Relaxed structures from a DFT study of Sn on In's site in InGaAs2 (P-4m2)

They can include metastable forms and reference structures, such as a clean host or a free molecule. Learned potentials proposed many of the starting structures, and made any amorphous part.

A periodic cell (As128Ga64In63Sn, charge +1), relaxed in HSE06:
256
Lattice="-16.6389 0 11.8529 16.6389 0 11.8529 0 16.6389 -11.8529" pbc="T T T"
As 0.004 14.564 -10.257
Ga -2.076 14.558 -8.894
Ga 2.085 14.561 -8.888
As -2.08 16.635 -7.524
In 0.011 8.319 -5.918
In -4.16 12.474 -5.925
In -0.001 12.474 -5.931
In 4.163 12.48 -5.923
In -4.16 16.633 -5.931
In 0 16.635 -5.929
As 0.001 6.238 -4.33
As -4.16 10.399 -4.328
As 0.001 10.4 -4.33
As 4.164 10.399 -4.329
As -8.318 14.555 -4.336
As -4.16 14.556 -4.334
As -0.003 14.555 -4.336
As 4.159 14.56 -4.331
As 8.317 14.562 -4.333
Ga -2.079 6.241 -2.96
Ga 2.082 6.239 -2.961
Ga -6.242 10.397 -2.96
Ga -2.078 10.397 -2.96
Ga 2.083 10.4 -2.961
Ga 6.24 10.404 -2.959
Ga -6.24 14.553 -2.966
Ga -2.08 14.553 -2.966
Ga 2.078 14.556 -2.966
Ga 6.237 14.564 -2.964
Ga 10.397 14.576 -2.972
As -2.079 8.319 -1.594
As 2.083 8.319 -1.595
As -6.24 12.477 -1.595
As -2.081 12.477 -1.595
As 2.078 12.479 -1.595
As 6.234 12.483 -1.595
As -10.4 16.635 -1.596
As -6.241 16.632 -1.595
As -2.08 16.632 -1.595
As 2.08 16.635 -1.596
In 0.002 0.005 -0.002
In -0.002 4.16 0
In 4.154 4.158 0.002
In -8.322 8.319 0.001
In -4.16 8.319 0
In 0.001 8.319 0.001
In 4.16 8.319 0.003
In 8.295 8.319 0.03
In -12.475 12.481 0.002
In -8.319 12.478 0
In -4.16 12.481 -0.001
In -0.001 12.478 0
In 4.154 12.481 0.002
In 8.307 12.491 0
In -8.322 16.634 -0.002
In 0.001 16.634 -0.002
As -4.16 2.076 1.595
As -0.001 2.082 1.596
As 4.156 2.079 1.597
As -8.318 6.24 1.595
As -4.161 6.238 1.594
As -0.003 6.24 1.595
As 4.152 6.239 1.596
As 8.302 6.229 1.596
As -12.473 10.4 1.596
As -8.318 10.399 1.595
As -4.16 10.4 1.594
As -0.002 10.399 1.595
As 4.153 10.4 1.596
As 8.303 10.409 1.596
As 12.479 10.405 1.586
As -12.476 14.559 1.597
As -8.32 14.557 1.595
As -4.16 14.562 1.595
As -0.001 14.557 1.595
As 4.156 14.559 1.596
As 8.315 14.564 1.596
As 12.479 14.553 1.596
Ga -2.08 2.076 2.961
Ga 2.076 2.081 2.966
Ga 6.234 2.078 2.964
Ga -10.394 6.239 2.966
Ga -6.239 6.237 2.961
Ga -2.082 6.237 2.961
Ga 2.073 6.239 2.967
Ga 6.221 6.237 2.972
Ga 10.364 6.254 2.97
Ga -14.542 10.401 2.972
Ga -10.394 10.399 2.966
Ga -6.238 10.401 2.961
Ga -2.082 10.401 2.96
Ga 2.073 10.399 2.966
Ga 6.222 10.401 2.972
Ga 10.365 10.385 2.97
Ga -10.397 14.557 2.966
Ga -6.24 14.562 2.961
Ga -2.08 14.562 2.961
Ga 2.077 14.557 2.966
Ga 6.234 14.561 2.964
Ga 10.394 14.558 2.959
As 2.08 0.001 4.332
As -6.241 4.158 4.33
As -2.08 4.158 4.33
As 2.075 4.162 4.337
As 6.236 4.157 4.334
As -10.397 8.319 4.335
As -6.24 8.319 4.328
As -2.081 8.319 4.328
As 2.076 8.319 4.335
As 6.233 8.319 4.334
As 10.396 8.319 4.34
As -14.556 12.481 4.334
As -10.396 12.477 4.337
As -6.241 12.481 4.33
As -2.079 12.48 4.33
As 2.076 12.477 4.336
As 6.236 12.481 4.334
As 10.405 12.471 4.322
As 14.552 12.472 4.322
As 10.399 16.635 4.329
In 4.159 0 5.927
In 8.318 0.003 5.923
In -4.161 4.147 5.919
In -12.476 4.159 5.93
In -8.315 4.16 5.931
In -0.006 4.16 5.931
In 4.155 4.159 5.93
In 8.319 4.165 5.922
In 12.478 4.165 5.928
In -12.474 8.319 5.931
In -8.315 8.319 5.925
In -4.16 8.319 5.916
In -0.006 8.319 5.925
In 4.153 8.319 5.931
In 8.306 8.319 5.935
In 12.478 8.319 5.937
In -8.315 12.478 5.931
In -4.16 12.491 5.919
In -0.006 12.478 5.931
In 4.156 12.48 5.93
In 8.319 12.474 5.922
In 8.318 16.635 5.923
As -12.48 2.079 7.522
As -8.322 2.077 7.52
As -4.16 2.074 7.519
As 0.001 2.077 7.52
As 4.16 2.079 7.522
As 8.321 2.083 7.517
As 12.479 2.083 7.519
As -12.476 6.239 7.524
As -8.313 6.246 7.532
As -4.161 6.237 7.513
As -0.009 6.246 7.532
As 4.155 6.239 7.524
As 8.317 6.238 7.523
As 12.478 6.239 7.525
As -8.312 10.392 7.532
As -4.16 10.402 7.513
As -0.008 10.393 7.532
As 4.155 10.399 7.524
As 8.317 10.4 7.523
As -4.16 14.565 7.519
As 0.002 14.562 7.52
As 4.16 14.56 7.522
Ga -14.561 2.083 8.887
Ga -10.402 2.074 8.889
Ga -6.243 2.062 8.881
Ga -2.078 2.062 8.881
Ga 2.081 2.074 8.889
Ga 6.24 2.082 8.887
Ga 10.398 2.086 8.887
Ga 14.559 2.086 8.887
Ga -10.399 6.235 8.894
Ga -6.226 6.205 8.883
Ga -2.095 6.205 8.884
Ga 2.078 6.235 8.894
Ga 6.235 6.239 8.892
Ga 10.396 6.241 8.892
Ga -6.226 10.433 8.884
Ga -2.095 10.433 8.884
Ga 2.078 10.404 8.894
Ga 6.236 10.4 8.892
Ga -2.078 14.576 8.881
Ga 2.081 14.564 8.889
Ga 6.241 14.556 8.887
As 6.239 0.003 10.257
As 10.398 0.007 10.258
As -6.251 4.143 10.257
As -2.07 4.143 10.258
As -14.562 4.16 10.258
As -10.406 4.156 10.258
As 2.084 4.156 10.258
As 6.241 4.16 10.258
As 10.399 4.161 10.258
As 14.558 4.161 10.258
As -10.394 8.319 10.257
As -6.246 8.319 10.267
As -2.075 8.319 10.268
As 2.073 8.319 10.257
As 6.235 8.319 10.258
As 10.397 8.319 10.259
As -6.25 12.495 10.258
As -2.07 12.495 10.258
As 2.085 12.483 10.258
As 6.241 12.479 10.258
In -4.161 4.136 11.823
In -4.16 12.503 11.823
In -12.48 0 11.853
In -4.16 0.001 11.85
In 4.159 0 11.853
In 8.317 0.005 11.851
In 12.479 -0.001 11.85
In -8.332 4.148 11.853
In 0.011 4.148 11.853
In 4.164 4.157 11.855
In 8.32 4.161 11.853
In 12.478 4.157 11.852
Sn -4.161 8.319 11.853
In 0.023 8.319 11.883
In 4.158 8.319 11.856
In 0.011 12.491 11.853
As -8.324 2.074 13.449
As -4.16 2.086 13.449
As 0.003 2.074 13.449
As 4.162 2.079 13.449
As 8.319 2.081 13.448
As -4.161 6.234 13.439
As 0.015 6.229 13.449
As 4.166 6.239 13.449
As 0.016 10.41 13.449
Ga -6.245 2.081 14.812
Ga -2.076 2.081 14.812
Ga 2.085 2.078 14.817
Ga 6.242 2.081 14.819
Ga 10.398 2.076 14.814
Ga 2.096 6.237 14.825
Ga -2.047 6.254 14.823
Ga -2.046 10.385 14.823
As -10.401 -0.001 16.184
As -6.24 0.004 16.182
As -2.08 0.004 16.182
As 2.08 -0.001 16.184
As 6.238 0 16.184
As -6.234 4.167 16.174
As -2.087 4.167 16.174
As 2.082 4.157 16.186
As 6.243 4.162 16.189
As -2.078 8.319 16.193
As 2.085 8.319 16.187
In -4.16 0.006 17.775
In 0 0.003 17.776
In 4.159 0 17.779
In -0.001 4.165 17.775
As -0.003 2.083 19.369
As -2.08 0.007 22.11
As 2.08 0.003 22.11

A periodic cell (As128Ga64In63Sn, charge +1), relaxed in DD-r2SCAN (8% exact exchange):
256
Lattice="-16.578 0 11.8196 16.578 0 11.8196 0 16.578 -11.8196" pbc="T T T"
As 0.003 14.511 -10.224
Ga -2.068 14.505 -8.868
Ga 2.077 14.508 -8.863
As -2.073 16.574 -7.506
In 0.011 8.289 -5.901
In -4.145 12.428 -5.907
In -0.001 12.428 -5.914
In 4.147 12.434 -5.906
In -4.145 16.572 -5.914
In 0 16.575 -5.913
As 0.001 6.216 -4.313
As -4.145 10.361 -4.312
As 0.001 10.362 -4.313
As 4.148 10.361 -4.313
As -8.287 14.502 -4.32
As -4.145 14.503 -4.318
As -0.003 14.502 -4.32
As 4.143 14.507 -4.315
As 8.286 14.509 -4.317
Ga -2.071 6.218 -2.952
Ga 2.075 6.216 -2.952
Ga -6.219 10.36 -2.952
Ga -2.071 10.36 -2.952
Ga 2.075 10.362 -2.952
Ga 6.217 10.366 -2.95
Ga -6.218 14.5 -2.958
Ga -2.073 14.5 -2.958
Ga 2.07 14.503 -2.957
Ga 6.214 14.511 -2.955
Ga 10.358 14.523 -2.963
As -2.071 8.289 -1.592
As 2.075 8.289 -1.594
As -6.217 12.432 -1.594
As -2.073 12.432 -1.594
As 2.07 12.433 -1.594
As 6.211 12.437 -1.594
As -10.362 16.575 -1.595
As -6.218 16.571 -1.594
As -2.072 16.571 -1.595
As 2.072 16.575 -1.595
In 0.001 0.005 -0.001
In -0.002 4.145 0
In 4.139 4.142 0.002
In -8.292 8.289 0.001
In -4.145 8.289 0
In 0.002 8.289 0.001
In 4.145 8.289 0.003
In 8.264 8.289 0.03
In -12.429 12.435 0.002
In -8.289 12.432 0
In -4.145 12.436 0
In -0.002 12.432 0
In 4.139 12.435 0.002
In 8.277 12.445 0
In -8.292 16.573 -0.001
In 0.001 16.573 -0.001
As -4.145 2.069 1.594
As -0.001 2.074 1.595
As 4.141 2.072 1.596
As -8.288 6.217 1.595
As -4.145 6.215 1.593
As -0.002 6.217 1.595
As 4.137 6.216 1.595
As 8.272 6.206 1.595
As -12.427 10.362 1.595
As -8.288 10.361 1.595
As -4.145 10.363 1.593
As -0.002 10.361 1.595
As 4.137 10.362 1.595
As 8.272 10.371 1.595
As 12.433 10.368 1.586
As -12.431 14.506 1.596
As -8.289 14.504 1.595
As -4.145 14.509 1.594
As -0.001 14.504 1.595
As 4.141 14.506 1.596
As 8.284 14.511 1.595
As 12.433 14.5 1.596
Ga -2.072 2.069 2.953
Ga 2.069 2.074 2.958
Ga 6.211 2.07 2.956
Ga -10.356 6.216 2.958
Ga -6.216 6.215 2.952
Ga -2.075 6.215 2.952
Ga 2.066 6.216 2.958
Ga 6.199 6.214 2.964
Ga 10.327 6.23 2.962
Ga 10.327 10.347 2.962
Ga -14.489 10.363 2.964
Ga -10.356 10.361 2.958
Ga -6.216 10.363 2.952
Ga -2.074 10.363 2.952
Ga 2.066 10.361 2.958
Ga 6.199 10.363 2.964
Ga -10.359 14.504 2.958
Ga -6.218 14.509 2.953
Ga -2.072 14.509 2.953
Ga 2.069 14.504 2.958
Ga 6.211 14.508 2.956
Ga 10.356 14.505 2.951
As 2.073 0.001 4.316
As -6.218 4.143 4.314
As -2.072 4.143 4.314
As 2.068 4.147 4.321
As 6.213 4.142 4.318
As -10.359 8.289 4.319
As -6.217 8.289 4.312
As -2.073 8.289 4.312
As 2.069 8.289 4.319
As 6.211 8.289 4.318
As 10.358 8.289 4.325
As -14.503 12.436 4.318
As -10.358 12.431 4.321
As -6.218 12.435 4.314
As -2.072 12.435 4.314
As 2.068 12.431 4.321
As 6.213 12.436 4.318
As 10.367 12.426 4.306
As 14.498 12.426 4.306
As 10.36 16.574 4.314
In 4.144 0 5.91
In 8.287 0.003 5.907
In -12.431 4.143 5.913
In -8.285 4.145 5.915
In -4.145 4.132 5.902
In -0.006 4.145 5.915
In 4.14 4.143 5.913
In 8.289 4.149 5.906
In 12.433 4.149 5.912
In -12.428 8.289 5.915
In -8.285 8.289 5.908
In -4.145 8.289 5.9
In -0.006 8.289 5.908
In 4.138 8.289 5.915
In 8.276 8.289 5.918
In 12.433 8.289 5.921
In -8.285 12.433 5.915
In -4.145 12.445 5.902
In -0.006 12.433 5.915
In 4.14 12.434 5.913
In 8.289 12.428 5.906
In 8.287 16.575 5.907
As -12.435 2.071 7.504
As -8.292 2.069 7.502
As -4.145 2.067 7.502
As 0.002 2.069 7.502
As 4.145 2.071 7.505
As 8.291 2.076 7.5
As 12.433 2.075 7.502
As -12.43 6.217 7.507
As -8.282 6.223 7.514
As -4.145 6.214 7.496
As -0.008 6.223 7.514
As 4.14 6.217 7.507
As 8.287 6.216 7.506
As 12.433 6.217 7.508
As -8.282 10.355 7.514
As -4.145 10.364 7.496
As -0.008 10.355 7.514
As 4.14 10.361 7.507
As 8.287 10.362 7.506
As -4.145 14.511 7.502
As 0.002 14.509 7.502
As 4.145 14.507 7.504
Ga -14.508 2.075 8.862
Ga -10.364 2.067 8.864
Ga -6.22 2.055 8.856
Ga -2.071 2.055 8.856
Ga 2.074 2.067 8.864
Ga 6.218 2.075 8.862
Ga 10.36 2.078 8.862
Ga 14.505 2.078 8.862
Ga -10.361 6.212 8.869
Ga -6.204 6.183 8.858
Ga -2.087 6.183 8.858
Ga 2.071 6.212 8.869
Ga 6.213 6.216 8.867
Ga 10.358 6.218 8.868
Ga -6.204 10.395 8.858
Ga -2.087 10.395 8.858
Ga 2.071 10.366 8.869
Ga 6.213 10.362 8.867
Ga -2.071 14.523 8.856
Ga 2.074 14.511 8.864
Ga 6.218 14.503 8.862
As 6.216 0.003 10.224
As 10.36 0.007 10.225
As -14.508 4.145 10.225
As -10.367 4.14 10.225
As -6.228 4.128 10.225
As -2.063 4.128 10.225
As 2.077 4.14 10.225
As 6.218 4.145 10.225
As 10.361 4.146 10.226
As 14.505 4.146 10.226
As -10.356 8.289 10.225
As -6.225 8.289 10.234
As -2.066 8.289 10.234
As 2.066 8.289 10.225
As 6.213 8.289 10.226
As 10.359 8.289 10.227
As -6.228 12.45 10.225
As -2.063 12.45 10.225
As 2.077 12.437 10.225
As 6.218 12.433 10.225
In -12.434 0 11.82
In -4.145 0.001 11.817
In 4.144 0 11.82
In 8.286 0.005 11.818
In 12.433 -0.001 11.817
In -8.301 4.133 11.82
In -4.145 4.12 11.79
In 0.011 4.133 11.82
In 4.149 4.142 11.822
In 8.289 4.145 11.82
In 12.433 4.142 11.819
Sn -4.145 8.289 11.82
In 0.024 8.289 11.85
In 4.143 8.289 11.823
In 0.011 12.445 11.82
In -4.145 12.458 11.79
As -8.294 2.067 13.415
As -4.145 2.078 13.415
As 0.003 2.067 13.415
As 4.147 2.072 13.416
As 8.288 2.074 13.415
As -4.145 6.209 13.406
As 0.015 6.206 13.415
As 4.15 6.216 13.415
As 0.016 10.371 13.415
Ga -6.222 2.073 14.771
Ga -2.068 2.073 14.771
Ga 2.077 2.07 14.776
Ga 6.219 2.074 14.778
Ga 10.36 2.069 14.773
Ga -2.039 6.23 14.782
Ga 2.089 6.214 14.784
Ga -2.039 10.347 14.782
As -10.363 -0.001 16.135
As -6.217 0.004 16.133
As -2.073 0.004 16.133
As 2.073 -0.001 16.135
As 6.215 0.001 16.135
As 2.075 4.142 16.138
As 6.22 4.147 16.14
As -6.211 4.152 16.126
As -2.08 4.152 16.126
As -2.07 8.289 16.144
As 2.077 8.289 16.138
In -4.145 0.006 17.725
In 0 0.003 17.727
In 4.144 0 17.73
In -0.001 4.149 17.725
As -0.003 2.076 19.319
As -2.072 0.007 22.045
As 2.072 0.003 22.044

A periodic cell (As128Ga64In63Sn, charge +1), relaxed in r2SCAN:
256
Lattice="-16.6121 0 11.8449 16.6121 0 11.8449 0 16.6121 -11.8449" pbc="T T T"
As 0.003 14.541 -10.245
Ga -2.072 14.534 -8.887
Ga 2.081 14.538 -8.882
As -2.077 16.608 -7.523
In 0.012 8.306 -5.914
In -4.154 12.454 -5.92
In -0.001 12.454 -5.927
In 4.156 12.46 -5.919
In -4.154 16.606 -5.927
In 0 16.609 -5.925
As 0.001 6.228 -4.322
As -4.154 10.382 -4.32
As 0.001 10.384 -4.322
As 4.156 10.383 -4.321
As -8.304 14.532 -4.328
As -4.154 14.533 -4.326
As -0.003 14.532 -4.328
As 4.152 14.537 -4.323
As 8.303 14.539 -4.326
Ga -2.075 6.231 -2.958
Ga 2.079 6.229 -2.959
Ga -6.232 10.381 -2.958
Ga -2.075 10.381 -2.958
Ga 2.079 10.383 -2.959
Ga 6.23 10.387 -2.957
Ga -6.23 14.529 -2.964
Ga -2.077 14.529 -2.964
Ga 2.074 14.533 -2.964
Ga 6.227 14.541 -2.962
Ga 10.38 14.553 -2.97
As -2.076 8.306 -1.597
As 2.079 8.306 -1.598
As -6.23 12.457 -1.598
As -2.077 12.457 -1.598
As 2.074 12.459 -1.599
As 6.224 12.463 -1.599
As -10.384 16.609 -1.6
As -6.231 16.605 -1.599
As -2.076 16.605 -1.599
As 2.076 16.609 -1.6
In 0.001 0.005 -0.001
In -0.002 4.154 0
In 4.147 4.151 0.002
In -8.309 8.306 0.001
In -4.154 8.306 0
In 0.002 8.306 0.001
In 4.153 8.306 0.003
In 8.281 8.306 0.03
In -12.455 12.461 0.002
In -8.306 12.458 0
In -4.154 12.461 0
In -0.002 12.458 0
In 4.147 12.461 0.002
In 8.294 12.471 0
In -8.309 16.607 -0.001
In 0.001 16.607 -0.001
As -4.154 2.073 1.599
As -0.001 2.078 1.599
As 4.149 2.076 1.6
As -8.305 6.23 1.599
As -4.154 6.228 1.597
As -0.002 6.23 1.599
As 4.146 6.229 1.6
As 8.289 6.219 1.6
As -12.453 10.383 1.6
As -8.305 10.382 1.599
As -4.154 10.384 1.597
As -0.002 10.382 1.599
As 4.146 10.383 1.6
As 8.289 10.393 1.6
As 12.458 10.391 1.592
As -12.456 14.536 1.6
As -8.307 14.534 1.599
As -4.154 14.539 1.599
As -0.001 14.534 1.599
As 4.149 14.536 1.6
As 8.301 14.541 1.6
As 12.459 14.53 1.6
Ga -2.077 2.073 2.959
Ga 2.073 2.078 2.964
Ga 6.224 2.075 2.962
Ga -10.377 6.229 2.965
Ga -6.229 6.227 2.959
Ga -2.079 6.227 2.959
Ga 2.07 6.229 2.965
Ga 6.212 6.227 2.971
Ga 10.348 6.243 2.968
Ga -14.519 10.385 2.97
Ga -10.377 10.383 2.965
Ga -6.229 10.385 2.959
Ga -2.079 10.385 2.959
Ga 2.07 10.383 2.965
Ga 6.212 10.385 2.97
Ga 10.348 10.369 2.968
Ga -10.38 14.534 2.964
Ga -6.231 14.539 2.959
Ga -2.077 14.539 2.959
Ga 2.073 14.534 2.964
Ga 6.224 14.538 2.962
Ga 10.377 14.534 2.958
As 2.077 0.001 4.324
As -6.231 4.151 4.322
As -2.076 4.151 4.322
As 2.072 4.155 4.329
As 6.226 4.151 4.326
As -10.38 8.306 4.327
As -6.23 8.306 4.32
As -2.077 8.306 4.32
As 2.073 8.306 4.327
As 6.223 8.306 4.327
As 10.379 8.306 4.333
As -14.533 12.461 4.326
As -10.38 12.457 4.329
As -6.231 12.461 4.322
As -2.076 12.461 4.322
As 2.072 12.457 4.329
As 6.226 12.461 4.326
As 10.389 12.452 4.315
As 14.528 12.452 4.315
As 10.382 16.608 4.322
In 4.152 0 5.923
In 8.304 0.003 5.92
In -4.154 4.141 5.915
In -12.456 4.152 5.926
In -8.302 4.153 5.927
In -0.006 4.153 5.927
In 4.149 4.152 5.926
In 8.306 4.158 5.918
In 12.458 4.158 5.925
In -12.454 8.306 5.927
In -8.302 8.306 5.921
In -4.154 8.306 5.912
In -0.006 8.306 5.921
In 4.146 8.306 5.927
In 8.293 8.306 5.931
In 12.458 8.306 5.933
In -8.302 12.459 5.927
In -4.154 12.471 5.915
In -0.006 12.459 5.927
In 4.149 12.46 5.926
In 8.306 12.454 5.918
In 8.304 16.609 5.92
As -12.46 2.075 7.522
As -8.309 2.073 7.519
As -4.154 2.071 7.519
As 0.002 2.073 7.519
As 4.153 2.075 7.522
As 8.308 2.08 7.517
As 12.458 2.08 7.519
As -12.456 6.229 7.524
As -8.299 6.236 7.531
As -4.154 6.227 7.512
As -0.008 6.236 7.531
As 4.148 6.229 7.524
As 8.304 6.228 7.523
As 12.458 6.23 7.525
As -8.299 10.376 7.531
As -4.154 10.385 7.512
As -0.008 10.376 7.531
As 4.148 10.383 7.524
As 8.304 10.384 7.523
As -4.154 14.541 7.519
As 0.002 14.539 7.519
As 4.153 14.537 7.522
Ga -14.538 2.079 8.881
Ga -10.385 2.071 8.883
Ga -6.233 2.059 8.875
Ga -2.075 2.059 8.875
Ga 2.078 2.071 8.883
Ga 6.23 2.079 8.881
Ga 10.382 2.083 8.881
Ga 14.535 2.083 8.881
Ga -10.382 6.225 8.888
Ga -6.216 6.195 8.877
Ga -2.091 6.195 8.877
Ga 2.075 6.225 8.888
Ga 6.226 6.229 8.886
Ga 10.38 6.231 8.887
Ga -6.216 10.417 8.877
Ga -2.091 10.417 8.877
Ga 2.075 10.387 8.888
Ga 6.226 10.383 8.886
Ga 2.078 14.541 8.883
Ga 6.23 14.533 8.881
Ga -2.075 14.553 8.875
As 6.229 0.003 10.245
As 10.381 0.007 10.246
As -10.389 4.149 10.246
As -6.241 4.137 10.246
As -2.067 4.137 10.246
As 2.081 4.149 10.246
As -14.538 4.153 10.246
As 6.231 4.153 10.246
As 10.382 4.155 10.247
As 14.535 4.155 10.247
As -10.378 8.306 10.245
As 2.07 8.306 10.245
As 6.225 8.306 10.247
As 10.38 8.306 10.248
As -6.241 12.476 10.246
As -2.067 12.476 10.246
As 2.081 12.463 10.246
As 6.231 12.459 10.246
As -6.239 8.306 10.254
As -2.068 8.306 10.254
In -12.46 0 11.845
In -4.154 0.001 11.842
In 4.152 0 11.845
In 8.303 0.005 11.843
In 12.459 -0.001 11.842
In -8.319 4.141 11.845
In -4.154 4.128 11.815
In 0.011 4.141 11.845
In 4.158 4.151 11.847
In 8.306 4.154 11.845
In 12.458 4.151 11.844
Sn -4.154 8.306 11.845
In 4.152 8.306 11.848
In -4.154 12.484 11.815
In 0.011 12.471 11.845
In 0.024 8.306 11.875
As -8.311 2.071 13.444
As -4.154 2.082 13.445
As 0.003 2.071 13.444
As 4.156 2.076 13.445
As 8.306 2.078 13.444
As -4.154 6.221 13.436
As 0.016 6.219 13.445
As 4.159 6.229 13.445
As 0.016 10.393 13.445
Ga -6.235 2.078 14.802
Ga -2.072 2.078 14.802
Ga 2.081 2.074 14.807
Ga 6.232 2.078 14.809
Ga 10.382 2.073 14.804
Ga -2.043 6.243 14.813
Ga 2.093 6.227 14.815
Ga -2.043 10.369 14.813
As -10.384 -0.001 16.169
As -6.23 0.004 16.167
As -2.077 0.004 16.167
As 2.077 -0.001 16.169
As 6.228 0.001 16.169
As -6.224 4.16 16.159
As -2.084 4.16 16.159
As 2.079 4.151 16.171
As 6.233 4.155 16.174
As -2.074 8.306 16.178
As 2.082 8.306 16.172
In -4.154 0.006 17.763
In 0 0.003 17.764
In 4.152 0 17.768
In -0.001 4.158 17.763
As -0.003 2.08 19.361
As -2.076 0.007 22.091
As 2.076 0.003 22.09
